Relaxed surfaces of Tb2Ir2Ge (C2/c)

Miller indices refer to the conventional cell with roughly a = 9.9 Å, b = 5.5 Å, c = 7.7 Å, beta = 103.1°. A slab's termination, or an adsorbate's site, needn't be the most stable one. Unless it was free, the lattice is the bulk crystal's, which may come from another functional.

A (11-1) slab (6 Ge, 12 Ir and 12 Tb atoms), relaxed in r2SCAN:
30
Lattice="5.6179 0 0 1.4472 8.4656 0 0 0 27.1179" pbc="T T F"
Ge 3.485 5.533 7.837
Tb 3.41 2.33 7.971
Ir 3.604 7.884 8.465
Tb 6.375 6.816 8.589
Ir 1.98 4.202 9.341
Ir 5.053 4.203 9.302
Tb 0.668 1.462 9.964
Ir 3.544 0.559 10.261
Tb 3.622 6.277 10.83
Ge 3.567 3.009 10.992
Ge 6.495 7.673 11.916
Tb 0.783 4.376 12.048
Ir 5.12 1.663 12.569
Tb 2.334 0.623 12.968
Ir 2.391 6.434 13.563
Ir 5.003 6.446 13.555
Tb 3.613 3.79 14.15
Ir 0.827 2.75 14.548
Tb 5.164 0.038 15.07
Ge 0.899 5.207 15.202
Ge 2.38 1.404 16.126
Tb 3.772 6.603 16.288
Ir 2.403 3.855 16.857
Tb 5.279 2.951 17.154
Ir 0.894 0.211 17.815
Ir 3.967 0.212 17.777
Tb 6.638 6.063 18.529
Ir 3.791 4.995 18.653
Tb 2.537 2.084 19.147
Ge 3.91 7.346 19.281

A (101) slab (8 Ge, 16 Ir and 16 Tb atoms), relaxed in r2SCAN:
40
Lattice="5.4508 0 0 0 13.7907 0 0 0 24.6431" pbc="T T F"
Ir 0.662 2.473 8.011
Ir 2.064 9.369 8.011
Tb 4.702 5.012 8.123
Tb 3.475 11.907 8.123
Ge 0.692 0.014 8.301
Ge 2.033 6.91 8.301
Tb 3.465 1.768 8.626
Tb 4.711 8.663 8.626
Ir 2.007 4.503 8.889
Ir 0.718 11.399 8.889
Ir 3.604 6.591 10.333
Ir 4.572 13.486 10.333
Tb 0.704 2.378 10.721
Tb 2.022 9.273 10.721
Ge 3.452 4.127 10.952
Ge 4.724 11.022 10.952
Tb 0.88 5.93 11.224
Tb 1.846 12.825 11.224
Ir 3.386 1.661 11.594
Ir 4.79 8.556 11.594
Ir 2.065 3.886 13.049
Ir 0.661 10.782 13.049
Tb 3.605 6.513 13.419
Tb 4.571 13.408 13.419
Ge 1.999 1.42 13.691
Ge 0.727 8.316 13.691
Tb 4.747 3.169 13.922
Tb 3.429 10.065 13.922
Ir 0.878 5.852 14.31
Ir 1.847 12.747 14.31
Ir 3.444 1.044 15.755
Ir 4.733 7.939 15.755
Tb 1.985 3.779 16.017
Tb 0.74 10.675 16.017
Ge 4.759 5.533 16.342
Ge 3.417 12.428 16.342
Tb 0.749 0.535 16.52
Tb 1.976 7.431 16.52
Ir 4.789 3.074 16.633
Ir 3.387 9.969 16.633

A (001) slab (8 Ge, 16 Ir and 16 Tb atoms), relaxed in r2SCAN:
40
Lattice="5.4508 0 0 0 9.8251 0 0 0 30.3872" pbc="T T F"
Ge 1.861 0.536 7.849
Tb 4.673 8.789 8.542
Tb 1.799 3.78 8.561
Ir 3.424 1.394 9.527
Ir 2.003 8.526 9.476
Ir 4.714 3.53 9.689
Ir 0.88 6.283 9.687
Tb 3.614 6.042 10.659
Tb 0.826 1.204 10.776
Ge 3.461 9.388 11.37
Ge 0.77 4.465 11.471
Tb 3.503 2.863 12.212
Tb 0.793 7.738 12.151
Ir 2.019 0.441 13.303
Ir 3.449 7.644 13.277
Ir 0.718 2.742 13.357
Ir 4.727 5.367 13.352
Tb 4.656 0.307 14.43
Tb 1.94 5.233 14.466
Ge 4.677 3.606 15.216
Ge 1.951 8.513 15.171
Tb 4.665 6.886 15.921
Tb 1.93 1.988 15.957
Ir 2.001 6.753 17.035
Ir 3.443 9.377 17.031
Ir 4.744 1.853 17.084
Ir 0.723 4.475 17.11
Tb 3.518 4.381 18.236
Tb 0.778 9.256 18.175
Ge 3.496 7.655 18.916
Ge 0.735 2.732 19.017
Tb 3.552 1.09 19.611
Tb 0.889 6.077 19.728
Ir 3.605 5.836 20.7
Ir 1.988 8.589 20.699
Ir 0.698 0.901 20.86
Ir 4.728 3.593 20.911
Tb 1.947 3.33 21.845
Tb 4.524 8.34 21.826
Ge 4.586 1.759 22.538

A (010) slab (8 Ge, 16 Ir and 16 Tb atoms), relaxed in r2SCAN:
40
Lattice="7.7039 0 0 2.2262 9.5696 0 0 0 24.8265" pbc="T T F"
Ge 1.926 0 7.578
Tb 2.021 3.397 7.852
Tb 4.057 6.172 7.852
Ir 3.902 1.26 7.996
Ir 2.176 8.31 7.996
Tb 6.874 1.375 8.861
Ir 4.696 3.538 8.914
Ge 6.891 4.785 8.898
Ir 9.086 6.031 8.914
Tb 6.908 8.195 8.861
Ir 8.486 3.43 10.334
Ir 5.296 6.14 10.334
Tb 3.04 1.422 10.52
Ge 3.039 4.785 10.487
Tb 3.038 8.147 10.52
Ir 7.96 1.251 11.634
Tb 5.769 3.391 11.609
Tb 8.014 6.179 11.609
Ir 5.822 8.319 11.634
Ge 5.778 0 11.698
Ge 1.926 0 13.128
Ir 4.108 1.251 13.192
Tb 1.917 3.391 13.218
Tb 4.162 6.179 13.218
Ir 1.97 8.319 13.192
Tb 6.892 1.422 14.307
Ge 6.891 4.785 14.34
Tb 6.89 8.147 14.307
Ir 4.634 3.43 14.493
Ir 1.444 6.14 14.493
Ir 0.844 3.538 15.912
Ge 3.039 4.785 15.929
Ir 5.234 6.031 15.912
Tb 3.022 1.375 15.966
Tb 3.056 8.195 15.966
Ir 7.754 1.26 16.831
Ir 6.028 8.31 16.831
Tb 5.873 3.397 16.974
Tb 7.909 6.172 16.974
Ge 5.778 0 17.249
